Relaxed structures from a DFT study of Ru(CH3C(CH2)CH3)Cl3 adsorbed on Al-terminated RuAl(100)

They can include metastable forms and reference structures, such as a clean host or a free molecule. Learned potentials proposed many of the starting structures, and made any amorphous part.

A slab (Al48C4Cl3H8Ru37), relaxed in rev-vdW-DF2 with the first 48 atoms held:
100
Lattice="10.7907 0 0 -4.1503 9.9606 0 0 0 27.5" pbc="T T F"
Al 0 0 6
Al 4.15 0.83 6
Al 8.3 1.66 6
Al 1.66 2.49 6
Al 5.81 3.32 6
Al -0.83 4.15 6
Al 3.32 4.98 6
Al 7.471 5.81 6
Al 0.83 6.64 6
Al 4.98 7.471 6
Al -1.66 8.3 6
Al 2.49 9.131 6
Ru 2.075 0.415 7.496
Ru 6.225 1.245 7.496
Ru -0.415 2.075 7.496
Ru 3.735 2.905 7.496
Ru 7.886 3.735 7.496
Ru 1.245 4.565 7.496
Ru 5.395 5.395 7.496
Ru -1.245 6.225 7.496
Ru 2.905 7.056 7.496
Ru 7.055 7.886 7.496
Ru 0.415 8.716 7.496
Ru 4.565 9.546 7.496
Al 0 0 8.993
Al 4.15 0.83 8.993
Al 8.3 1.66 8.993
Al 1.66 2.49 8.993
Al 5.81 3.32 8.993
Al -0.83 4.15 8.993
Al 3.32 4.98 8.993
Al 7.471 5.81 8.993
Al 0.83 6.64 8.993
Al 4.98 7.471 8.993
Al -1.66 8.3 8.993
Al 2.49 9.131 8.993
Ru 2.075 0.415 10.489
Ru 6.225 1.245 10.489
Ru -0.415 2.075 10.489
Ru 3.735 2.905 10.489
Ru 7.886 3.735 10.489
Ru 1.245 4.565 10.489
Ru 5.395 5.395 10.489
Ru -1.245 6.225 10.489
Ru 2.905 7.056 10.489
Ru 7.055 7.886 10.489
Ru 0.415 8.716 10.489
Ru 4.565 9.546 10.489
Al 0.008 0.001 11.971
Al 4.15 0.817 11.978
Al 8.305 1.66 11.968
Al 1.661 2.504 11.992
Al 5.812 3.315 11.97
Al -0.819 4.162 11.989
Al 3.306 4.979 11.987
Al 7.475 5.815 11.973
Al 0.828 6.63 11.993
Al 4.971 7.471 11.97
Al -1.661 8.31 11.984
Al 2.488 9.123 11.974
Ru 6.236 1.239 13.527
Ru -0.392 2.091 13.503
Ru 3.721 2.902 13.509
Ru 7.9 3.738 13.51
Ru 1.242 4.581 13.544
Ru 5.38 5.391 13.504
Ru -1.232 6.222 13.548
Ru 2.889 7.032 13.539
Ru 7.047 7.892 13.523
Ru 0.419 8.691 13.536
Ru 4.567 9.547 13.514
Ru 2.07 0.452 13.561
Al -0.009 0.023 14.796
Al 4.158 0.828 14.792
Al 8.333 1.674 14.782
Al 5.804 3.326 14.775
Al 7.467 5.805 14.778
Al 4.96 7.459 14.784
Al -1.661 8.304 14.791
Al 2.494 9.106 14.794
Al -0.802 4.139 14.929
Al 3.3 4.95 14.932
Al 1.653 2.548 15.025
Al 0.834 6.614 15.006
Ru 1.359 4.13 16.883
Cl -1.047 3.86 17.147
Cl 3.681 4.819 17.144
Cl 0.855 6.648 17.271
H 0.84 1.423 17.407
H 2.652 1.642 17.362
C 1.679 2.124 17.559
C 1.611 2.98 18.731
H 3.793 3.044 18.959
H -0.485 2.492 19.169
C 2.877 3.189 19.542
C 0.408 2.9 19.653
H 2.914 4.19 20
H 0.153 3.885 20.075
H 2.89 2.455 20.368
H 0.654 2.24 20.505

A slab (Al48C4Cl3H8Ru37), relaxed in rev-vdW-DF2 with the first 48 atoms held:
100
Lattice="10.7907 0 0 -4.1503 9.9606 0 0 0 27.5" pbc="T T F"
Al 0 0 6
Al 4.15 0.83 6
Al 8.3 1.66 6
Al 1.66 2.49 6
Al 5.81 3.32 6
Al -0.83 4.15 6
Al 3.32 4.98 6
Al 7.471 5.81 6
Al 0.83 6.64 6
Al 4.98 7.471 6
Al -1.66 8.3 6
Al 2.49 9.131 6
Ru 2.075 0.415 7.496
Ru 6.225 1.245 7.496
Ru -0.415 2.075 7.496
Ru 3.735 2.905 7.496
Ru 7.886 3.735 7.496
Ru 1.245 4.565 7.496
Ru 5.395 5.395 7.496
Ru -1.245 6.225 7.496
Ru 2.905 7.056 7.496
Ru 7.055 7.886 7.496
Ru 0.415 8.716 7.496
Ru 4.565 9.546 7.496
Al 0 0 8.993
Al 4.15 0.83 8.993
Al 8.3 1.66 8.993
Al 1.66 2.49 8.993
Al 5.81 3.32 8.993
Al -0.83 4.15 8.993
Al 3.32 4.98 8.993
Al 7.471 5.81 8.993
Al 0.83 6.64 8.993
Al 4.98 7.471 8.993
Al -1.66 8.3 8.993
Al 2.49 9.131 8.993
Ru 2.075 0.415 10.489
Ru 6.225 1.245 10.489
Ru -0.415 2.075 10.489
Ru 3.735 2.905 10.489
Ru 7.886 3.735 10.489
Ru 1.245 4.565 10.489
Ru 5.395 5.395 10.489
Ru -1.245 6.225 10.489
Ru 2.905 7.056 10.489
Ru 7.055 7.886 10.489
Ru 0.415 8.716 10.489
Ru 4.565 9.546 10.489
Al 4.141 0.831 11.971
Al 8.299 1.666 11.98
Al 1.66 2.483 11.974
Al 5.816 3.321 11.969
Al -0.83 4.14 11.976
Al 3.322 4.979 11.968
Al 7.471 5.826 11.996
Al 0.835 6.636 11.971
Al 4.997 7.483 11.989
Al -1.678 8.299 11.989
Al 2.491 9.135 11.973
Al 6.639 9.948 11.994
Ru 2.059 0.393 13.539
Ru 6.215 1.252 13.524
Ru -0.411 2.053 13.53
Ru 3.737 2.907 13.519
Ru 7.881 3.765 13.549
Ru 1.252 4.558 13.53
Ru 5.41 5.411 13.5
Ru -1.253 6.227 13.506
Ru 2.927 7.06 13.512
Ru 0.395 8.71 13.509
Ru 4.577 9.539 13.542
Ru 7.053 7.901 13.556
Al 4.128 0.819 14.787
Al 8.301 1.659 14.786
Al 1.662 2.465 14.795
Al 5.806 3.346 14.791
Al -0.829 4.149 14.787
Al 3.347 4.994 14.785
Al 0.83 6.646 14.775
Al 2.487 9.127 14.778
Al 5.014 7.46 14.943
Al -1.683 8.271 14.945
Al 7.467 5.846 15.004
Al 6.642 9.938 15.002
Ru 7.159 7.456 16.828
Cl -0.018 0.076 17.248
H 6.632 3.809 17.197
H -1.718 4.303 17.189
Cl 4.753 7.211 17.177
Cl -1.327 8.185 17.18
C 6.493 4.511 18.046
H 5.465 4.888 18.025
C -1.856 5.011 18.033
C 7.54 5.612 18.025
H -1.059 5.761 17.996
C 7.302 6.787 18.822
H -1.722 4.407 18.949
H 6.621 3.903 18.96
H -2.646 7.248 19.348
H 6.347 6.881 19.351
